Relaxed structures: InAs0.875Sb0.125/Zn0.6875Mg0.3125Te on InAs(110)

Each layer is strained to the substrate's lattice, and an alloy is one quasirandom cell.

Bulk Zn0.6875Mg0.3125Te, strained in its (110) plane (5 Mg, 16 Te and 11 Zn atoms), relaxed in r2SCAN+rVV10:
32
Lattice="8.6069 0 0 0 12.172 0 0 0 8.9035" pbc="T T T"
Zn 0.021 0.085 1.123
Zn 4.279 0.092 1.128
Te 2.162 4.526 1.117
Te 6.442 4.549 1.126
Zn 0.015 6.039 1.125
Zn 4.287 6.044 1.126
Te 6.46 10.795 1.114
Te 2.142 10.719 1.188
Te 8.605 1.599 3.243
Te 4.3 1.55 3.339
Zn 2.156 3.062 3.309
Zn 6.447 3.067 3.31
Te 0.07 7.506 3.343
Te 4.244 7.566 3.255
Zn 2.148 9.133 3.301
Mg 6.47 9.154 3.312
Mg 0.017 0.107 5.54
Zn 0.023 6.006 5.549
Te 2.21 10.633 5.479
Zn 4.273 0.089 5.554
Te 2.101 4.427 5.568
Te 6.523 4.444 5.565
Mg 4.302 6.041 5.553
Te 6.386 10.714 5.566
Te 4.289 1.529 7.796
Zn 2.154 3.058 7.83
Zn 6.45 3.055 7.836
Te -0.001 7.438 7.782
Mg 2.137 9.153 7.813
Mg 6.466 9.152 7.818
Te 0.008 1.57 7.877
Te 4.301 7.505 7.871

A superlattice of the two layers (28 As, 32 In, 10 Mg, 4 Sb, 32 Te and 22 Zn atoms), relaxed in r2SCAN:
128
Lattice="8.6069 0 0 0 12.172 0 0 0 35.3093" pbc="T T T"
As 2.162 4.46 1.011
As 6.44 4.453 1.041
As 2.143 10.642 1.108
As 6.463 10.654 1.07
In 0.004 5.919 1.161
In 4.3 12.122 1.21
In 4.294 5.936 1.267
In 0.002 12.117 1.337
In 6.461 9.039 3.128
As 0.016 7.554 3.215
In 2.138 9.123 3.249
As 4.284 1.569 3.269
In 2.148 3.1 3.259
In 6.455 3.063 3.289
As 4.282 7.571 3.311
As 0.017 1.577 3.38
As 2.134 4.605 5.446
Sb 6.476 10.581 5.434
In 4.207 12.148 5.354
In 0.081 0.073 5.533
As 6.471 4.598 5.455
In 4.305 6.104 5.514
In 8.603 6.142 5.45
As 2.117 10.584 5.459
In 6.538 3.129 7.649
As 0.017 1.542 7.713
Sb 4.292 1.513 7.662
In 2.075 3.153 7.652
As 0.015 7.572 7.686
As 4.283 7.573 7.709
In 2.15 9.128 7.675
In 6.451 9.057 7.749
In 0.006 0.007 9.874
As 2.137 4.57 9.856
As 6.465 4.571 9.86
In 0.01 6.084 9.873
In 4.289 6.062 9.868
As 2.132 10.614 9.866
As 6.474 10.622 9.86
In 4.298 12.102 9.953
In 6.466 9.032 11.938
As 0.011 1.531 12.035
In 6.457 3.044 12.026
In 2.146 3.063 12.01
As 0.014 7.558 12.045
As 4.285 7.568 12.032
In 2.135 9.105 12.025
As 4.287 1.529 12.05
In 4.207 0.022 14.205
In 0.081 0.092 14.244
As 2.139 4.603 14.169
As 6.465 4.582 14.186
In 4.308 6.101 14.238
As 2.124 10.613 14.194
Sb 6.469 10.612 14.204
In 8.599 6.121 14.26
In 6.529 3.042 16.31
In 2.084 3.104 16.311
In 2.144 9.041 16.31
As 0.032 1.522 16.445
In 6.457 8.944 16.409
As 0.025 7.496 16.528
As 4.273 7.51 16.469
Sb 4.277 1.475 16.563
Zn 0.028 0.141 18.43
Zn 4.278 6.171 18.478
Zn 0.027 6.191 18.585
Te 6.496 10.749 18.614
Zn 4.279 0.016 18.69
Te 2.148 4.638 18.7
Te 6.46 4.669 18.672
Te 2.114 10.676 18.666
Te 8.601 1.577 20.654
Te 4.257 7.593 20.712
Zn 2.152 3.046 20.816
Zn 6.454 3.076 20.796
Zn 2.143 9.127 20.814
Te 4.308 1.538 20.859
Te 0.065 7.53 20.888
Mg 6.482 9.169 20.854
Mg 0.018 0.132 23.001
Mg 4.303 6.067 23.008
Te 2.208 10.659 22.969
Zn 4.277 0.099 23.076
Te 2.111 4.429 23.066
Te 6.517 4.448 23.058
Zn 0.025 6 23.055
Te 6.395 10.737 23.086
Te 4.29 1.535 25.308
Zn 2.154 3.062 25.331
Zn 6.453 3.055 25.329
Te 0.008 7.451 25.275
Te 4.302 7.513 25.342
Mg 2.141 9.168 25.294
Mg 6.472 9.154 25.319
Te 0.011 1.568 25.36
Zn 0.022 0.089 27.526
Zn 4.28 0.087 27.529
Te 2.162 4.536 27.518
Te 6.447 4.557 27.52
Zn 0.017 6.049 27.515
Zn 4.29 6.052 27.514
Te 6.462 10.792 27.517
Te 2.142 10.716 27.584
Te 4.251 7.577 29.649
Te 4.303 1.566 29.719
Te 8.605 1.603 29.656
Zn 2.155 3.075 29.716
Zn 6.45 3.087 29.714
Te 0.066 7.519 29.721
Zn 2.149 9.135 29.706
Mg 6.473 9.168 29.721
Zn 4.275 0.086 31.908
Zn 0.024 5.999 31.896
Mg 4.296 6.06 31.945
Te 2.21 10.637 31.884
Mg 0.022 0.111 31.962
Te 2.105 4.428 31.986
Te 6.516 4.455 31.978
Te 6.393 10.723 31.969
Te 4.297 1.556 34.126
Te 0.002 7.5 34.086
Te 0 1.587 34.301
Zn 2.156 3.106 34.308
Zn 6.447 3.118 34.308
Te 4.305 7.562 34.25
Mg 2.136 9.231 34.272
Mg 6.475 9.226 34.267
